Relaxed structures from a DFT study of these cases:
- bis(cyclopentadienyl)ruthenium adsorbed on a full inhibitor layer of trimethoxy(propyl)silane (bound by Si(nPr)(OMe)3 → SiC5H13O2* + CH3O*; 1.7 per nm²) on bare TiN(100)
- the reaction RuCp2 → C10H9Ru* + H* (by C-H scission, with the H going to the surface's N; RuCp2 = bis(cyclopentadienyl)ruthenium) at a full inhibitor layer of trimethoxy(propyl)silane (bound by Si(nPr)(OMe)3 → SiC5H13O2* + CH3O*; 1.7 per nm²) on bare TiN(100)
- the reaction RuCp2 → C10H9Ru* + H* (by C-H scission, on the surface's metal atoms; RuCp2 = bis(cyclopentadienyl)ruthenium) at a full inhibitor layer of trimethoxy(propyl)silane (bound by Si(nPr)(OMe)3 → SiC5H13O2* + CH3O*; 1.7 per nm²) on bare TiN(100)
- bis(cyclopentadienyl)ruthenium adsorbed on a full inhibitor layer of trimethoxy(propyl)silane (bound by Si(nPr)(OMe)3 → SiC5H13O2* + CH3O*; 1.7 per nm²), less one molecule per cell, on bare TiN(100)
- the reaction RuCp2 → C10H9Ru* + H* (by C-H scission, on the surface's metal atoms; RuCp2 = bis(cyclopentadienyl)ruthenium) at a full inhibitor layer of trimethoxy(propyl)silane (bound by Si(nPr)(OMe)3 → SiC5H13O2* + CH3O*; 1.7 per nm²), less one molecule per cell, on bare TiN(100)
- the reaction RuCp2 → C10H9Ru* + H* (by C-H scission, with the H going to the surface's N; RuCp2 = bis(cyclopentadienyl)ruthenium) at a full inhibitor layer of trimethoxy(propyl)silane (bound by Si(nPr)(OMe)3 → SiC5H13O2* + CH3O*; 1.7 per nm²), less one molecule per cell, on bare TiN(100)
- the reaction [CH3O]* + RuCp2 → C5H5* + [CH3O]Ru(C5H5)* (RuCp2 = bis(cyclopentadienyl)ruthenium) at a full inhibitor layer of trimethoxy(propyl)silane (bound by Si(nPr)(OMe)3 → SiC5H13O2* + CH3O*; 1.7 per nm²), less one molecule per cell, on bare TiN(100)

They can include metastable forms and reference structures, such as a clean host or a free molecule. Learned potentials proposed many of the starting structures, and made any amorphous part.

A slab (C22H42N80O6RuSi2Ti80), relaxed in r2SCAN+rVV10 with the first 80 atoms held:
233
Lattice="13.3585 0 0 0 13.3585 0 0 0 27.5" pbc="T T F"
N 0 0 6
N 6.679 0 6
Ti 4.676 0.668 6
Ti 11.355 0.668 6
N 2.672 1.336 6
N 9.351 1.336 6
Ti 0.668 2.004 6
Ti 7.347 2.004 6
N 5.343 2.672 6
N 12.023 2.672 6
Ti 3.34 3.34 6
Ti 10.019 3.34 6
N 1.336 4.008 6
N 8.015 4.008 6
Ti 6.011 4.676 6
Ti 12.691 4.676 6
N 4.008 5.343 6
N 10.687 5.343 6
Ti 2.004 6.011 6
Ti 8.683 6.011 6
N 0 6.679 6
N 6.679 6.679 6
Ti 4.676 7.347 6
Ti 11.355 7.347 6
N 2.672 8.015 6
N 9.351 8.015 6
Ti 0.668 8.683 6
Ti 7.347 8.683 6
N 5.343 9.351 6
N 12.023 9.351 6
Ti 3.34 10.019 6
Ti 10.019 10.019 6
N 1.336 10.687 6
N 8.015 10.687 6
Ti 6.011 11.355 6
Ti 12.691 11.355 6
N 4.008 12.023 6
N 10.687 12.023 6
Ti 2.004 12.691 6
Ti 8.683 12.691 6
Ti 0 0 8.112
Ti 6.679 0 8.112
N 4.676 0.668 8.112
N 11.355 0.668 8.112
Ti 2.672 1.336 8.112
Ti 9.351 1.336 8.112
N 0.668 2.004 8.112
N 7.347 2.004 8.112
Ti 5.343 2.672 8.112
Ti 12.023 2.672 8.112
N 3.34 3.34 8.112
N 10.019 3.34 8.112
Ti 1.336 4.008 8.112
Ti 8.015 4.008 8.112
N 6.011 4.676 8.112
N 12.691 4.676 8.112
Ti 4.008 5.343 8.112
Ti 10.687 5.343 8.112
N 2.004 6.011 8.112
N 8.683 6.011 8.112
Ti 0 6.679 8.112
Ti 6.679 6.679 8.112
N 4.676 7.347 8.112
N 11.355 7.347 8.112
Ti 2.672 8.015 8.112
Ti 9.351 8.015 8.112
N 0.668 8.683 8.112
N 7.347 8.683 8.112
Ti 5.343 9.351 8.112
Ti 12.023 9.351 8.112
N 3.34 10.019 8.112
N 10.019 10.019 8.112
Ti 1.336 10.687 8.112
Ti 8.015 10.687 8.112
N 6.011 11.355 8.112
N 12.691 11.355 8.112
Ti 4.008 12.023 8.112
Ti 10.687 12.023 8.112
N 2.004 12.691 8.112
N 8.683 12.691 8.112
N 6.687 0.003 10.241
Ti 11.375 0.631 10.224
Ti 4.69 0.679 10.24
N 2.67 1.341 10.237
N 9.35 1.334 10.241
Ti 0.654 1.983 10.201
Ti 7.332 1.999 10.179
N 5.346 2.672 10.24
N 12.027 2.666 10.238
Ti 10.023 3.331 10.243
Ti 3.356 3.358 10.228
N 1.336 4.002 10.229
N 8.005 4.001 10.24
Ti 5.982 4.667 10.218
Ti 12.695 4.698 10.221
N 10.688 5.352 10.238
Ti 2.01 6.012 10.221
Ti 8.684 6.01 10.226
N 0.003 6.683 10.233
N 6.677 6.676 10.231
Ti 4.673 7.322 10.196
Ti 11.363 7.353 10.166
N 2.672 8.02 10.231
N 9.36 8.018 10.242
Ti 0.641 8.676 10.233
Ti 7.35 8.683 10.213
N 5.345 9.347 10.232
N 12.021 9.353 10.246
Ti 3.347 10.015 10.202
Ti 10.046 10.033 10.215
N 1.333 10.682 10.239
N 8.021 10.686 10.231
Ti 6.019 11.373 10.225
Ti 12.675 11.369 10.236
N 4.001 12.025 10.23
Ti 1.969 12.699 10.212
Ti 8.691 12.695 10.218
N 0.001 0.001 10.253
N 4.004 5.347 10.26
N 10.682 12.021 10.271
Ti 2.731 1.283 12.21
Ti 9.437 1.315 12.228
Ti 11.96 2.717 12.221
Ti 1.382 4.065 12.209
Ti 8.06 4.089 12.224
Ti 10.658 5.275 12.225
Ti 6.661 6.67 12.216
Ti 2.685 8.026 12.215
Ti 9.257 8.017 12.23
Ti 5.356 9.368 12.219
Ti 1.379 10.676 12.222
Ti 8.03 10.679 12.216
Ti 3.994 12.003 12.208
Ti 5.223 2.753 12.286
N 6.02 4.688 12.335
Ti 0.107 6.639 12.274
N 4.686 7.376 12.324
Ti 12.047 9.479 12.293
N 10.002 9.992 12.314
N 2.024 12.681 12.33
N 8.663 12.697 12.316
Ti 6.627 13.232 12.282
N 4.669 0.655 12.381
N 11.352 0.674 12.384
N 3.32 3.34 12.377
N 10.012 3.339 12.425
N 12.694 4.672 12.352
N 2.011 6.034 12.379
N 8.671 6.017 12.401
N 0.678 8.694 12.359
N 7.343 8.679 12.391
N 3.344 10.013 12.385
N 6.007 11.333 12.405
N 12.697 11.347 12.399
Ti 13.316 13.257 12.42
N 0.682 2.041 12.45
Ti 3.998 5.392 12.505
Ti 10.629 12.016 12.521
N 7.382 2.023 12.696
N 11.307 7.312 12.749
H 0.611 1.872 13.479
Si 7.013 1.869 14.339
O 4.084 5.502 14.407
Si 11.737 7.488 14.38
O 10.397 11.875 14.391
O 6.771 0.223 14.535
O 5.547 2.629 14.488
O 13.233 6.75 14.48
O 11.93 9.131 14.521
C 0.274 0.029 14.632
H 12.647 4.024 14.692
H 9.055 10.325 14.651
H 2.003 3.952 14.826
H 8.788 7.535 14.836
H 9.574 0.921 14.904
H 5.492 6.954 14.851
H 2.503 13.273 14.866
H 8.545 3.519 15.144
H 6.027 5.27 15.077
H 1.78 6.381 15.144
C 9.34 11.307 15.078
H 8.456 11.96 15.064
C 5.158 5.945 15.164
H 4.853 13.088 15.15
H 1.262 8.081 15.264
H 0.203 10.119 15.334
C 1.528 13.289 15.339
C 0.946 7.041 15.384
H 11.583 0.029 15.49
H 3.866 1.878 15.45
H 10.498 5.719 15.459
H 6.123 11.882 15.469
C 5.892 12.948 15.462
C 8.239 2.545 15.553
C 4.621 2.659 15.575
H 4.137 3.632 15.553
C 1.301 3.707 15.616
C 13.23 3.737 15.556
C 12.513 9.915 15.568
H 11.976 10.859 15.607
C 9.462 1.625 15.744
H 10.386 2.208 15.75
C 10.633 6.785 15.697
C 12.642 13.35 15.673
C 9.269 7.469 15.824
Ru 0.524 1.716 16.142
H 9.606 11.122 16.132
H 4.892 6.012 16.23
H 9.408 8.501 16.159
H 8.14 5.718 16.409
H 0.623 6.863 16.413
H 5.146 2.514 16.524
H 7.774 2.771 16.52
H 12.446 9.385 16.522
H 6.03 13.357 16.467
H 11.155 6.795 16.664
C 1.312 13.15 16.747
C 8.324 6.735 16.765
H 7.36 7.241 16.841
C 12.727 3.424 16.855
H 8.437 0.221 17.04
C 9.355 0.815 17.028
C 1.678 3.387 16.957
C 13.258 13.177 16.955
H 10.195 0.129 17.141
H 11.688 3.377 17.142
H 2.684 3.309 17.337
H 2.069 13.038 17.512
C 0.485 3.207 17.72
H 8.751 6.664 17.769
H 9.336 1.478 17.898
H 12.756 13.098 17.91
H 0.436 2.951 18.768

A slab (C22H42N80O6RuSi2Ti80), relaxed in r2SCAN+rVV10 with the first 80 atoms held:
233
Lattice="13.3585 0 0 0 13.3585 0 0 0 27.5" pbc="T T F"
N 0 0 6
N 6.679 0 6
Ti 4.676 0.668 6
Ti 11.355 0.668 6
N 2.672 1.336 6
N 9.351 1.336 6
Ti 0.668 2.004 6
Ti 7.347 2.004 6
N 5.343 2.672 6
N 12.023 2.672 6
Ti 3.34 3.34 6
Ti 10.019 3.34 6
N 1.336 4.008 6
N 8.015 4.008 6
Ti 6.011 4.676 6
Ti 12.691 4.676 6
N 4.008 5.343 6
N 10.687 5.343 6
Ti 2.004 6.011 6
Ti 8.683 6.011 6
N 0 6.679 6
N 6.679 6.679 6
Ti 4.676 7.347 6
Ti 11.355 7.347 6
N 2.672 8.015 6
N 9.351 8.015 6
Ti 0.668 8.683 6
Ti 7.347 8.683 6
N 5.343 9.351 6
N 12.023 9.351 6
Ti 3.34 10.019 6
Ti 10.019 10.019 6
N 1.336 10.687 6
N 8.015 10.687 6
Ti 6.011 11.355 6
Ti 12.691 11.355 6
N 4.008 12.023 6
N 10.687 12.023 6
Ti 2.004 12.691 6
Ti 8.683 12.691 6
Ti 0 0 8.112
Ti 6.679 0 8.112
N 4.676 0.668 8.112
N 11.355 0.668 8.112
Ti 2.672 1.336 8.112
Ti 9.351 1.336 8.112
N 0.668 2.004 8.112
N 7.347 2.004 8.112
Ti 5.343 2.672 8.112
Ti 12.023 2.672 8.112
N 3.34 3.34 8.112
N 10.019 3.34 8.112
Ti 1.336 4.008 8.112
Ti 8.015 4.008 8.112
N 6.011 4.676 8.112
N 12.691 4.676 8.112
Ti 4.008 5.343 8.112
Ti 10.687 5.343 8.112
N 2.004 6.011 8.112
N 8.683 6.011 8.112
Ti 0 6.679 8.112
Ti 6.679 6.679 8.112
N 4.676 7.347 8.112
N 11.355 7.347 8.112
Ti 2.672 8.015 8.112
Ti 9.351 8.015 8.112
N 0.668 8.683 8.112
N 7.347 8.683 8.112
Ti 5.343 9.351 8.112
Ti 12.023 9.351 8.112
N 3.34 10.019 8.112
N 10.019 10.019 8.112
Ti 1.336 10.687 8.112
Ti 8.015 10.687 8.112
N 6.011 11.355 8.112
N 12.691 11.355 8.112
Ti 4.008 12.023 8.112
Ti 10.687 12.023 8.112
N 2.004 12.691 8.112
N 8.683 12.691 8.112
N 6.687 0.002 10.235
Ti 11.377 0.63 10.219
Ti 4.688 0.679 10.241
N 2.67 1.341 10.241
N 9.351 1.334 10.238
Ti 0.655 1.983 10.203
Ti 7.332 1.999 10.183
N 5.346 2.672 10.244
N 12.027 2.667 10.238
Ti 10.025 3.335 10.24
Ti 3.357 3.357 10.23
N 1.338 4.002 10.23
N 8.006 4.001 10.239
Ti 5.983 4.668 10.218
Ti 12.697 4.699 10.221
N 10.689 5.354 10.238
Ti 2.011 6.012 10.222
Ti 8.684 6.011 10.225
N 0.004 6.684 10.233
N 6.677 6.676 10.231
Ti 4.672 7.321 10.198
Ti 11.363 7.354 10.166
N 2.672 8.02 10.232
N 9.36 8.019 10.243
Ti 0.642 8.677 10.234
Ti 7.35 8.682 10.213
N 5.344 9.346 10.233
N 12.021 9.353 10.244
Ti 3.346 10.015 10.203
Ti 10.047 10.031 10.214
N 1.332 10.683 10.241
N 8.02 10.684 10.23
Ti 6.016 11.372 10.224
Ti 12.675 11.368 10.235
N 3.999 12.025 10.231
Ti 1.968 12.699 10.218
Ti 8.69 12.692 10.214
N 0.001 0.001 10.252
N 4.005 5.346 10.261
N 10.682 12.021 10.269
Ti 2.733 1.282 12.216
Ti 9.438 1.314 12.216
Ti 11.96 2.721 12.219
Ti 1.385 4.065 12.21
Ti 8.063 4.09 12.222
Ti 10.658 5.277 12.226
Ti 6.661 6.669 12.217
Ti 2.686 8.024 12.217
Ti 9.257 8.018 12.233
Ti 5.356 9.368 12.22
Ti 1.378 10.679 12.225
Ti 8.03 10.678 12.213
Ti 3.992 12.004 12.212
Ti 5.236 2.751 12.289
N 6.024 4.686 12.335
Ti 0.106 6.64 12.275
N 4.686 7.373 12.327
Ti 12.045 9.479 12.293
N 9.998 9.993 12.317
N 8.663 12.696 12.312
Ti 6.626 13.227 12.274
N 4.671 0.657 12.384
N 11.347 0.677 12.372
N 0.683 2.044 12.45
N 3.326 3.338 12.38
N 10.013 3.339 12.421
N 12.694 4.674 12.351
N 2.013 6.033 12.381
N 8.672 6.018 12.402
N 0.679 8.695 12.358
N 7.342 8.678 12.392
N 3.344 10.013 12.386
N 6.006 11.33 12.401
N 12.695 11.348 12.395
N 2.019 12.684 12.355
Ti 13.306 13.26 12.418
Ti 4 5.387 12.511
Ti 10.626 12.015 12.524
N 7.388 2.018 12.68
N 11.308 7.316 12.756
H 0.602 1.866 13.477
Si 7.061 1.827 14.328
O 4.101 5.473 14.41
Si 11.744 7.505 14.385
O 10.417 11.881 14.38
O 6.771 0.187 14.507
O 5.619 2.625 14.524
O 13.24 6.768 14.48
O 11.931 9.149 14.518
C 0.1 0.076 14.639
H 12.846 4.129 14.627
H 8.907 10.505 14.713
H 2.176 3.805 14.827
H 5.52 6.919 14.836
H 8.795 7.528 14.82
H 6.034 5.234 15.102
H 2.264 13.025 15.057
H 8.689 3.394 15.229
C 5.172 5.92 15.167
H 1.734 6.29 15.217
H 1.378 8.033 15.16
C 9.395 11.395 15.166
H 4.858 13.078 15.16
H 11.36 0.399 15.334
H 3.825 1.889 15.26
H 6.083 11.794 15.294
H 8.617 12.153 15.333
H 9.246 1.749 15.376
C 0.963 7.044 15.375
H 0.263 9.998 15.376
C 5.902 12.863 15.407
C 1.266 13.179 15.449
C 8.362 2.388 15.53
C 0.024 3.809 15.51
H 10.518 5.735 15.473
C 12.542 9.948 15.539
H 12.121 10.948 15.461
C 12.388 0.205 15.594
C 4.64 2.553 15.562
C 1.441 3.639 15.607
H 4.245 3.556 15.703
C 10.64 6.805 15.704
C 9.268 7.475 15.812
Ru 0.449 1.747 16.141
H 9.392 8.511 16.14
H 9.774 11.069 16.148
H 4.897 6.013 16.228
H 8.143 5.719 16.39
H 0.614 7.002 16.41
H 6.104 13.16 16.438
H 5.083 2.182 16.489
H 12.341 9.518 16.524
C 8.321 6.736 16.749
H 11.153 6.829 16.675
C 12.818 3.572 16.798
H 7.353 7.237 16.82
C 0.915 13.104 16.835
C 12.866 13.334 16.924
C 7.983 2.393 17.016
C 1.75 3.304 16.962
H 11.77 3.624 17.047
H 7.142 3.076 17.174
H 7.638 1.397 17.316
H 2.732 3.132 17.373
H 9.485 3.815 17.646
C 0.526 3.257 17.696
H 1.581 12.906 17.663
H 9.994 2.129 17.774
H 8.743 6.665 17.755
H 12.282 13.348 17.834
C 9.148 2.808 17.905
H 0.425 3.025 18.746
H 8.871 2.809 18.961

A slab (C22H42N80O6RuSi2Ti80), relaxed in r2SCAN+rVV10 with the first 80 atoms held:
233
Lattice="13.3585 0 0 0 13.3585 0 0 0 27.5" pbc="T T F"
N 0 0 6
N 6.679 0 6
Ti 4.676 0.668 6
Ti 11.355 0.668 6
N 2.672 1.336 6
N 9.351 1.336 6
Ti 0.668 2.004 6
Ti 7.347 2.004 6
N 5.343 2.672 6
N 12.023 2.672 6
Ti 3.34 3.34 6
Ti 10.019 3.34 6
N 1.336 4.008 6
N 8.015 4.008 6
Ti 6.011 4.676 6
Ti 12.691 4.676 6
N 4.008 5.343 6
N 10.687 5.343 6
Ti 2.004 6.011 6
Ti 8.683 6.011 6
N 0 6.679 6
N 6.679 6.679 6
Ti 4.676 7.347 6
Ti 11.355 7.347 6
N 2.672 8.015 6
N 9.351 8.015 6
Ti 0.668 8.683 6
Ti 7.347 8.683 6
N 5.343 9.351 6
N 12.023 9.351 6
Ti 3.34 10.019 6
Ti 10.019 10.019 6
N 1.336 10.687 6
N 8.015 10.687 6
Ti 6.011 11.355 6
Ti 12.691 11.355 6
N 4.008 12.023 6
N 10.687 12.023 6
Ti 2.004 12.691 6
Ti 8.683 12.691 6
Ti 0 0 8.112
Ti 6.679 0 8.112
N 4.676 0.668 8.112
N 11.355 0.668 8.112
Ti 2.672 1.336 8.112
Ti 9.351 1.336 8.112
N 0.668 2.004 8.112
N 7.347 2.004 8.112
Ti 5.343 2.672 8.112
Ti 12.023 2.672 8.112
N 3.34 3.34 8.112
N 10.019 3.34 8.112
Ti 1.336 4.008 8.112
Ti 8.015 4.008 8.112
N 6.011 4.676 8.112
N 12.691 4.676 8.112
Ti 4.008 5.343 8.112
Ti 10.687 5.343 8.112
N 2.004 6.011 8.112
N 8.683 6.011 8.112
Ti 0 6.679 8.112
Ti 6.679 6.679 8.112
N 4.676 7.347 8.112
N 11.355 7.347 8.112
Ti 2.672 8.015 8.112
Ti 9.351 8.015 8.112
N 0.668 8.683 8.112
N 7.347 8.683 8.112
Ti 5.343 9.351 8.112
Ti 12.023 9.351 8.112
N 3.34 10.019 8.112
N 10.019 10.019 8.112
Ti 1.336 10.687 8.112
Ti 8.015 10.687 8.112
N 6.011 11.355 8.112
N 12.691 11.355 8.112
Ti 4.008 12.023 8.112
Ti 10.687 12.023 8.112
N 2.004 12.691 8.112
N 8.683 12.691 8.112
N 6.686 0.002 10.232
Ti 11.378 0.631 10.219
Ti 4.688 0.679 10.24
N 2.67 1.341 10.241
N 9.351 1.334 10.236
Ti 0.655 1.983 10.204
Ti 7.332 1.999 10.18
N 5.347 2.671 10.249
N 12.027 2.668 10.238
Ti 10.025 3.335 10.24
Ti 3.358 3.357 10.232
N 1.338 4.002 10.23
N 8.007 4 10.241
Ti 5.983 4.667 10.219
Ti 12.697 4.699 10.221
N 10.689 5.354 10.238
Ti 2.011 6.012 10.223
Ti 8.684 6.01 10.225
N 0.003 6.684 10.234
N 6.678 6.675 10.231
Ti 4.672 7.32 10.197
Ti 11.364 7.354 10.16
N 2.672 8.02 10.232
N 9.361 8.018 10.244
Ti 0.641 8.677 10.234
Ti 7.35 8.682 10.212
N 5.344 9.346 10.232
N 12.021 9.352 10.247
Ti 3.345 10.015 10.203
Ti 10.047 10.032 10.216
N 1.332 10.683 10.241
N 8.02 10.684 10.229
Ti 6.016 11.372 10.222
Ti 12.675 11.369 10.236
N 3.998 12.024 10.23
Ti 1.968 12.7 10.217
Ti 8.69 12.693 10.21
N 0.001 0.001 10.252
N 4.005 5.346 10.262
N 10.682 12.021 10.269
Ti 2.733 1.282 12.217
Ti 9.437 1.315 12.215
Ti 11.96 2.72 12.219
Ti 1.386 4.066 12.21
Ti 8.062 4.089 12.225
Ti 10.658 5.278 12.226
Ti 6.663 6.669 12.217
Ti 2.685 8.025 12.216
Ti 9.257 8.018 12.233
Ti 5.356 9.367 12.219
Ti 1.378 10.678 12.225
Ti 8.029 10.679 12.213
Ti 3.991 12.003 12.21
Ti 5.237 2.748 12.297
N 6.024 4.686 12.337
N 12.694 4.675 12.348
Ti 0.107 6.641 12.276
N 4.687 7.375 12.326
Ti 12.044 9.48 12.296
N 10 9.994 12.32
N 8.661 12.697 12.301
Ti 6.624 13.226 12.271
N 4.672 0.656 12.382
N 11.347 0.677 12.375
N 0.682 2.043 12.45
N 3.327 3.338 12.384
N 10.013 3.34 12.422
N 2.013 6.034 12.381
N 8.672 6.018 12.4
N 0.678 8.695 12.359
N 7.343 8.679 12.393
N 3.344 10.013 12.386
N 6.005 11.33 12.396
N 12.693 11.348 12.398
N 2.019 12.684 12.352
Ti 13.304 13.259 12.42
Ti 4.003 5.388 12.512
Ti 10.624 12.019 12.52
N 7.392 2.018 12.691
N 11.303 7.312 12.764
H 0.603 1.868 13.478
Si 7.074 1.8 14.337
O 4.104 5.489 14.411
Si 11.742 7.494 14.392
O 10.369 11.913 14.382
O 6.755 0.16 14.494
O 5.64 2.612 14.535
O 13.244 6.766 14.477
O 11.928 9.139 14.527
C 0.118 0.066 14.641
H 12.863 4.125 14.602
H 8.361 11.594 14.734
H 2.191 3.801 14.825
H 5.422 7.008 14.898
H 8.777 7.423 14.9
H 9.428 10.174 14.947
H 6.072 5.353 15.032
H 2.297 13.063 15.023
H 9.358 2.113 15.097
C 9.364 11.266 15.073
H 4.809 13.093 15.064
C 5.163 5.966 15.168
H 1.768 6.337 15.17
H 1.319 8.06 15.236
H 6.014 11.81 15.332
H 11.38 0.329 15.368
C 0.96 7.037 15.383
H 0.22 10.068 15.373
C 5.836 12.885 15.38
C 1.302 13.196 15.431
H 3.953 1.883 15.501
C 0.034 3.807 15.489
H 10.58 5.695 15.488
C 12.418 0.17 15.613
C 8.38 2.276 15.576
C 4.73 2.641 15.635
C 1.45 3.64 15.599
H 4.268 3.626 15.645
C 12.512 9.933 15.567
H 12.025 10.905 15.551
H 8.328 3.36 15.746
C 10.671 6.767 15.725
C 9.28 7.386 15.878
Ru 0.459 1.747 16.134
H 4.917 5.962 16.24
H 9.377 8.424 16.208
H 9.419 11.485 16.152
H 0.622 6.903 16.414
H 5.983 13.234 16.404
H 8.252 5.588 16.508
H 12.375 9.445 16.536
H 5.259 2.461 16.575
H 8.398 0.445 16.709
H 11.208 6.797 16.683
C 12.817 3.577 16.774
C 8.394 6.617 16.848
C 0.978 13.116 16.823
C 8.356 1.52 16.911
H 7.407 7.075 16.941
C 12.926 13.313 16.935
C 1.747 3.314 16.959
H 11.767 3.637 17.016
H 10.471 1.702 17.331
H 7.408 1.701 17.431
H 2.727 3.147 17.378
H 1.663 12.933 17.638
C 0.517 3.268 17.683
C 9.515 1.911 17.818
H 8.846 6.578 17.843
H 12.356 13.312 17.854
H 9.484 2.979 18.049
H 0.408 3.047 18.733
H 9.488 1.363 18.762

A slab (C22H42N80O6RuSi2Ti80), relaxed in r2SCAN+rVV10 with the first 80 atoms held:
233
Lattice="13.3585 0 0 0 13.3585 0 0 0 27.5" pbc="T T F"
N 0 0 6
N 6.679 0 6
Ti 4.676 0.668 6
Ti 11.355 0.668 6
N 2.672 1.336 6
N 9.351 1.336 6
Ti 0.668 2.004 6
Ti 7.347 2.004 6
N 5.343 2.672 6
N 12.023 2.672 6
Ti 3.34 3.34 6
Ti 10.019 3.34 6
N 1.336 4.008 6
N 8.015 4.008 6
Ti 6.011 4.676 6
Ti 12.691 4.676 6
N 4.008 5.343 6
N 10.687 5.343 6
Ti 2.004 6.011 6
Ti 8.683 6.011 6
N 0 6.679 6
N 6.679 6.679 6
Ti 4.676 7.347 6
Ti 11.355 7.347 6
N 2.672 8.015 6
N 9.351 8.015 6
Ti 0.668 8.683 6
Ti 7.347 8.683 6
N 5.343 9.351 6
N 12.023 9.351 6
Ti 3.34 10.019 6
Ti 10.019 10.019 6
N 1.336 10.687 6
N 8.015 10.687 6
Ti 6.011 11.355 6
Ti 12.691 11.355 6
N 4.008 12.023 6
N 10.687 12.023 6
Ti 2.004 12.691 6
Ti 8.683 12.691 6
Ti 0 0 8.112
Ti 6.679 0 8.112
N 4.676 0.668 8.112
N 11.355 0.668 8.112
Ti 2.672 1.336 8.112
Ti 9.351 1.336 8.112
N 0.668 2.004 8.112
N 7.347 2.004 8.112
Ti 5.343 2.672 8.112
Ti 12.023 2.672 8.112
N 3.34 3.34 8.112
N 10.019 3.34 8.112
Ti 1.336 4.008 8.112
Ti 8.015 4.008 8.112
N 6.011 4.676 8.112
N 12.691 4.676 8.112
Ti 4.008 5.343 8.112
Ti 10.687 5.343 8.112
N 2.004 6.011 8.112
N 8.683 6.011 8.112
Ti 0 6.679 8.112
Ti 6.679 6.679 8.112
N 4.676 7.347 8.112
N 11.355 7.347 8.112
Ti 2.672 8.015 8.112
Ti 9.351 8.015 8.112
N 0.668 8.683 8.112
N 7.347 8.683 8.112
Ti 5.343 9.351 8.112
Ti 12.023 9.351 8.112
N 3.34 10.019 8.112
N 10.019 10.019 8.112
Ti 1.336 10.687 8.112
Ti 8.015 10.687 8.112
N 6.011 11.355 8.112
N 12.691 11.355 8.112
Ti 4.008 12.023 8.112
Ti 10.687 12.023 8.112
N 2.004 12.691 8.112
N 8.683 12.691 8.112
N 6.684 0.007 10.241
Ti 11.359 0.644 10.206
Ti 4.687 0.679 10.239
N 2.67 1.34 10.242
N 9.346 1.337 10.236
Ti 0.657 1.997 10.197
Ti 7.332 2 10.163
N 5.345 2.67 10.248
N 12.026 2.669 10.241
Ti 10.027 3.336 10.234
Ti 3.359 3.355 10.227
N 1.338 4.004 10.236
N 8.005 3.998 10.246
Ti 5.979 4.667 10.223
Ti 12.692 4.692 10.226
N 10.692 5.349 10.242
Ti 2.016 6.011 10.216
Ti 8.687 6.008 10.233
N 0.006 6.677 10.236
N 6.678 6.677 10.234
Ti 4.671 7.318 10.2
Ti 11.362 7.351 10.179
N 2.672 8.018 10.235
N 9.359 8.017 10.244
Ti 0.643 8.674 10.238
Ti 7.353 8.686 10.216
N 5.346 9.347 10.236
Ti 3.345 10.015 10.205
Ti 10.045 10.027 10.235
N 1.333 10.685 10.239
N 8.021 10.685 10.233
Ti 6.017 11.376 10.231
Ti 12.674 11.359 10.247
N 4.003 12.025 10.235
Ti 1.991 12.693 10.21
Ti 8.684 12.69 10.219
N 13.357 13.357 10.223
N 4.003 5.343 10.266
N 12.021 9.352 10.254
N 10.683 12.023 10.269
Ti 2.639 1.306 12.232
Ti 9.431 1.326 12.211
Ti 1.35 3.976 12.226
Ti 8.043 4.087 12.229
Ti 10.664 5.248 12.229
Ti 6.659 6.67 12.22
Ti 2.691 8.037 12.217
Ti 9.251 8.024 12.236
Ti 5.361 9.368 12.224
Ti 1.364 10.689 12.221
Ti 8.042 10.685 12.227
Ti 3.986 12.018 12.218
Ti 13.347 0.006 12.271
N 11.341 0.668 12.292
N 0.673 2.007 12.296
Ti 5.216 2.731 12.294
Ti 12.055 2.677 12.264
N 6.019 4.68 12.341
Ti 0.127 6.623 12.272
N 4.681 7.37 12.334
Ti 12.046 9.486 12.305
N 8.674 12.706 12.322
Ti 6.641 13.225 12.286
N 4.662 0.661 12.373
N 3.318 3.328 12.378
N 10.023 3.33 12.414
N 12.699 4.665 12.362
N 2.009 6.017 12.372
N 8.676 6.01 12.408
N 0.679 8.692 12.363
N 7.342 8.68 12.4
N 3.342 10.017 12.389
N 10.014 10.012 12.364
N 6.004 11.338 12.407
N 12.704 11.363 12.404
Ti 10.66 12.047 12.415
N 2.009 12.684 12.367
Ti 3.984 5.385 12.517
N 7.403 2.03 12.748
N 11.309 7.309 12.719
Si 7.019 1.83 14.382
O 4.073 5.464 14.415
Si 11.709 7.439 14.355
H 8.542 11.541 14.44
H 12.941 12.726 14.371
O 6.754 0.181 14.51
H 11.207 1.508 14.544
O 5.553 2.614 14.512
O 13.205 6.73 14.467
O 11.934 9.083 14.559
O 10.5 12.21 14.594
C 13.15 0.364 14.778
H 8.798 7.721 14.835
C 12.233 1.476 14.899
H 5.464 6.907 14.929
H 6.035 5.221 15.005
H 3.828 1.648 15.117
H 9.721 10.343 15.055
C 9.442 11.401 15.067
C 1.067 0.833 15.212
C 5.159 5.87 15.172
H 0.517 9.439 15.196
H 1.955 0.218 15.283
H 8.818 3.195 15.305
H 10.338 5.708 15.348
H 4.954 12.915 15.324
C 4.467 2.477 15.43
C 12.966 2.579 15.379
H 3.904 3.409 15.39
H 0.821 5.152 15.352
H 1.669 6.702 15.418
H 6.312 11.774 15.436
C 0.69 6.226 15.495
C 12.844 9.618 15.519
C 6.03 12.825 15.502
C 0.946 2.18 15.563
H 12.55 3.557 15.583
C 10.565 6.744 15.645
H 12.652 10.69 15.603
C 8.189 2.394 15.72
C 9.258 7.526 15.817
H 8.885 1.571 15.946
H 1.74 2.81 15.941
H 9.145 11.688 16.08
H 4.926 5.846 16.248
H 7.984 5.834 16.239
H 9.48 8.511 16.24
Ru 11.54 13.078 16.268
H 4.835 2.294 16.442
H 0.253 6.415 16.479
H 12.683 9.152 16.498
H 6.269 13.202 16.5
H 11.079 6.662 16.612
C 8.243 6.798 16.684
H 6.851 3.735 16.751
H 7.321 7.373 16.792
C 7.512 2.9 17.003
H 6.864 2.121 17.422
H 9.244 4.026 17.66
H 8.645 6.607 17.682
H 10.651 10.858 17.92
H 13.284 11.492 17.878
C 12.464 12.194 17.934
C 12.588 0.26 18.029
H 0.147 0.826 17.985
C 11.064 11.856 17.959
C 10.323 13.074 18.03
C 11.27 0.803 18.052
H 11.034 1.855 18.066
C 8.504 3.335 18.074
H 9.247 13.166 18.067
H 9.04 2.476 18.479
H 8.002 3.836 18.903
